Relaxed structures: Sb(0001) on Sc2Si2O7(110) (thortveitite structure)

The metal film is strained to fit the substrate, and the learned potential PET-MAD placed it. DFT then relaxed the substrate's upper half and the film's two nearest planes, with the rest of the film rigid.

The strained film alone (48 Sb atoms), relaxed in r2SCAN+rVV10:
48
Lattice="3.2403 10.5868 0 -10.0714 5.2934 0 0 0 32.3247" pbc="T T F"
Sb -3.144 2.263 17.417
Sb -0.673 5.547 17.417
Sb -4.862 6.216 17.427
Sb -9.033 6.897 17.429
Sb 1.788 8.862 17.398
Sb -2.402 9.524 17.414
Sb -6.565 10.179 17.428
Sb -4.092 13.498 17.405
Sb -0.139 10.413 18.948
Sb -6.031 15.04 18.95
Sb -0.899 3.131 18.983
Sb -5.089 3.788 18.968
Sb 1.573 6.442 18.96
Sb -2.602 7.094 18.968
Sb -6.782 7.758 18.993
Sb -4.319 11.079 18.967
Sb -1.046 0.681 21.423
Sb -2.754 4.651 21.423
Sb -6.935 5.313 21.423
Sb -0.28 7.959 21.423
Sb -4.462 8.621 21.423
Sb -8.643 9.283 21.423
Sb -1.987 11.93 21.423
Sb -6.169 12.591 21.423
Sb -3.009 2.225 22.933
Sb -0.535 5.533 22.933
Sb -4.717 6.195 22.933
Sb -8.899 6.857 22.933
Sb 1.939 8.842 22.933
Sb -2.243 9.503 22.933
Sb -6.425 10.165 22.933
Sb -3.951 13.473 22.933
Sb -0.79 3.107 25.204
Sb -4.972 3.769 25.204
Sb 1.684 6.416 25.204
Sb -2.498 7.077 25.204
Sb -6.68 7.739 25.204
Sb -0.024 10.386 25.204
Sb -4.206 11.047 25.204
Sb -5.914 15.017 25.204
Sb -1.046 0.681 26.714
Sb -2.754 4.651 26.714
Sb -6.935 5.313 26.714
Sb -0.28 7.959 26.714
Sb -4.462 8.621 26.714
Sb -8.643 9.283 26.714
Sb -1.987 11.93 26.714
Sb -6.169 12.591 26.714

The substrate's slab alone (70 O, 20 Sc and 20 Si atoms), relaxed in r2SCAN+rVV10:
110
Lattice="3.2403 10.5868 0 -10.0714 5.2934 0 0 0 32.3247" pbc="T T F"
O 0.089 0.569 5.5
O -5.306 5.862 5.5
O -0.629 5.862 5.5
O -6.024 11.156 5.5
O -1.348 11.156 5.5
O -2.895 2.841 5.71
O -8.29 8.134 5.71
O -3.613 8.134 5.71
O 1.063 8.134 5.71
O -4.331 13.427 5.71
Sc -6.718 4.608 6.15
Sc -2.041 4.608 6.15
Sc -7.436 9.902 6.15
Sc -2.76 9.902 6.15
Sc 1.917 9.902 6.15
Si -9.066 6.877 6.372
Si -4.389 6.877 6.372
Si 0.288 6.877 6.372
Si -5.107 12.171 6.372
Si -0.43 12.171 6.372
O -7.979 5.864 7.137
O -3.303 5.864 7.137
O 1.374 5.864 7.137
O -4.021 11.158 7.137
O 0.656 11.158 7.137
O 0.073 2.179 7.575
O -5.322 7.473 7.575
O -0.645 7.473 7.575
O -6.04 12.766 7.575
O -1.363 12.766 7.575
O -6.113 4.307 8.031
O -1.436 4.307 8.031
O -6.831 9.6 8.031
O -2.154 9.6 8.031
O 2.522 9.6 8.031
Si -5.221 3.122 8.72
Si -0.545 3.122 8.72
Si -5.94 8.415 8.72
Si -1.263 8.415 8.72
Si -6.658 13.709 8.72
Sc -7.545 5.521 9.165
Sc -2.869 5.521 9.165
Sc -8.264 10.814 9.165
Sc -3.587 10.814 9.165
Sc 1.09 10.814 9.165
O -1.494 2.132 9.595
O -4.024 3.803 9.593
O 0.653 3.803 9.593
O -6.888 7.425 9.595
O -2.212 7.425 9.595
O -4.742 9.096 9.593
O -0.065 9.096 9.593
O -7.607 12.719 9.595
O -2.93 12.719 9.595
O -5.46 14.39 9.593
O -8.947 6.284 10.573
O -4.271 6.284 10.573
O 0.406 6.284 10.573
O -4.989 11.577 10.573
O -0.312 11.577 10.573
O -6.455 4.669 10.755
O -1.778 4.669 10.755
O -7.173 9.962 10.755
O -2.496 9.962 10.755
O 2.18 9.962 10.755
Sc -2.883 2.896 11.09
Sc -8.277 8.189 11.09
Sc -3.601 8.189 11.09
Sc 1.076 8.189 11.09
Sc -4.319 13.482 11.09
Si -9.866 5.334 11.531
Si -5.19 5.334 11.531
Si -0.513 5.334 11.531
Si -5.908 10.628 11.531
Si -1.231 10.628 11.531
O -4.297 4.152 12.224
O 0.379 4.153 12.224
O -5.016 9.446 12.224
O -0.339 9.446 12.224
O -5.734 14.739 12.224
O -0.332 1.048 12.667
O -5.727 6.341 12.667
O -1.05 6.341 12.667
O -6.445 11.635 12.667
O -1.768 11.635 12.667
O -2.413 2.578 13.106
O -7.808 7.872 13.106
O -3.131 7.872 13.106
O 1.546 7.872 13.106
O -3.849 13.165 13.106
Si -1.3 1.593 13.869
Si -6.694 6.886 13.869
Si -2.018 6.886 13.869
Si -7.413 12.18 13.869
Si -2.736 12.18 13.869
Sc -3.66 3.853 14.092
Sc 1.017 3.853 14.092
Sc -4.378 9.147 14.092
Sc 0.299 9.147 14.092
Sc -5.096 14.44 14.092
O -7.447 5.607 14.514
O -2.77 5.607 14.514
O -8.165 10.9 14.514
O -3.488 10.9 14.514
O 1.188 10.9 14.514
O -0.408 2.618 14.755
O -5.803 7.911 14.755
O -1.126 7.911 14.755
O -6.521 13.204 14.755
O -1.844 13.204 14.755

The strained film alone (48 Sb atoms), relaxed in r2SCAN+rVV10:
48
Lattice="3.2403 10.5868 0 -10.0714 5.2934 0 0 0 32.3247" pbc="T T F"
Sb -3.531 2.465 16.224
Sb -1.057 5.773 16.224
Sb -5.239 6.435 16.224
Sb -9.421 7.097 16.224
Sb 1.417 9.082 16.224
Sb -2.765 9.744 16.224
Sb -6.947 10.405 16.224
Sb -4.473 13.714 16.224
Sb -1.276 3.344 17.775
Sb -5.458 4.006 17.775
Sb 1.198 6.652 17.775
Sb -2.983 7.314 17.775
Sb -7.165 7.976 17.775
Sb -0.509 10.622 17.775
Sb -4.691 11.284 17.775
Sb -6.399 15.254 17.775
Sb -1.419 0.893 20.318
Sb 1.055 4.201 20.318
Sb -3.127 4.863 20.318
Sb -7.309 5.525 20.318
Sb -0.653 8.171 20.318
Sb -4.835 8.833 20.318
Sb -2.361 12.142 20.318
Sb -6.543 12.803 20.318
Sb -3.383 2.437 21.829
Sb -0.909 5.745 21.829
Sb -5.09 6.407 21.829
Sb -9.272 7.069 21.829
Sb 1.565 9.054 21.829
Sb -2.616 9.715 21.829
Sb -6.798 10.377 21.829
Sb -4.324 13.686 21.829
Sb -1.164 3.319 24.1
Sb -5.346 3.981 24.1
Sb 1.31 6.628 24.1
Sb -2.872 7.289 24.1
Sb -7.054 7.951 24.1
Sb -0.398 10.598 24.1
Sb -4.579 11.259 24.1
Sb -6.287 15.229 24.1
Sb -1.419 0.893 25.61
Sb 1.055 4.201 25.61
Sb -3.127 4.863 25.61
Sb -7.309 5.525 25.61
Sb -0.653 8.171 25.61
Sb -4.835 8.833 25.61
Sb -2.361 12.142 25.61
Sb -6.543 12.803 25.61
